Relaxed structures: Fm-3m Au(111) on C2/m MnPS3(001)

4 cells of Au(111) on 1 of MnPS3(001), with [1-10] along [1-10]; the film is strained by +3.7% and +3.6% in the plane and −4.7% along its normal. The learned potential PET-MAD placed the film on the substrate, for up to three pairs of terminations. DFT then relaxed up to 6 Å on each side of the interface, with the rest of the substrate held and the rest of the film rigid, and the same atoms of each slab alone.

The interface (Au20Mn6P6S18), relaxed in r2SCAN+rVV10:
50
Lattice="3.0137 -5.2192 0 6.0274 0 0 0 0 43.2" pbc="T T F"
S 3.032 -3.523 7.556
S 6.046 -1.696 7.556
S 3.108 0 7.564
P 5.069 0 8.076
Mn 5.066 -3.475 9.174
Mn 2.052 -1.744 9.174
P 5.063 0 10.271
S 7.1 -3.523 10.79
S 4.086 -1.696 10.79
S 0.997 0 10.783
S 5.019 -3.523 14.053
S 2.006 -1.696 14.053
S 5.095 0 14.061
P 1.029 0 14.573
Mn 7.054 -3.475 15.67
Mn 4.04 -1.744 15.67
P 1.023 0 16.767
S 3.06 -3.523 17.287
S 6.074 -1.696 17.287
S 2.985 0 17.279
S 7.002 -3.513 20.531
S 4 -1.7 20.529
S 1.044 -0.01 20.539
P 3.013 -0.002 21.049
Mn 3.011 -3.477 22.12
Mn 6.022 -1.744 22.142
P 6.026 -5.217 23.241
S 7.993 -5.199 23.757
S 5.022 -3.524 23.757
S 2.05 -1.71 23.77
Au 4.244 -4.297 26.593
Au 7.268 -4.338 26.609
Au 2.683 -1.719 26.566
Au 5.723 -1.708 26.624
Au 5.749 -3.451 28.86
Au 2.723 -3.436 28.852
Au 4.194 -0.851 28.854
Au 1.203 -0.819 28.851
Au 5.732 -5.184 31.098
Au 8.746 -5.184 31.098
Au 4.226 -2.575 31.098
Au 7.239 -2.575 31.098
Au 4.227 -4.315 33.355
Au 7.24 -4.315 33.355
Au 2.72 -1.706 33.355
Au 5.734 -1.706 33.355
Au 2.722 -3.443 35.653
Au 5.736 -3.443 35.653
Au 1.215 -0.833 35.653
Au 4.229 -0.833 35.653

The strained slab of Fm-3m Au(111) alone (Au20), relaxed in r2SCAN+rVV10:
20
Lattice="3.0137 -5.2192 0 6.0274 0 0 0 0 22.4" pbc="T T F"
Au 4.234 -4.315 6.679
Au 7.248 -4.315 6.679
Au 2.727 -1.705 6.679
Au 5.741 -1.705 6.679
Au 2.717 -3.439 8.95
Au 5.73 -3.439 8.95
Au 1.21 -0.83 8.95
Au 4.223 -0.83 8.95
Au 5.733 -5.179 11.198
Au 8.746 -5.179 11.198
Au 4.226 -2.57 11.198
Au 7.239 -2.57 11.198
Au 4.227 -4.311 13.454
Au 7.24 -4.311 13.454
Au 2.72 -1.701 13.454
Au 5.734 -1.701 13.454
Au 2.722 -3.438 15.753
Au 5.736 -3.438 15.753
Au 1.215 -0.828 15.753
Au 4.229 -0.828 15.753
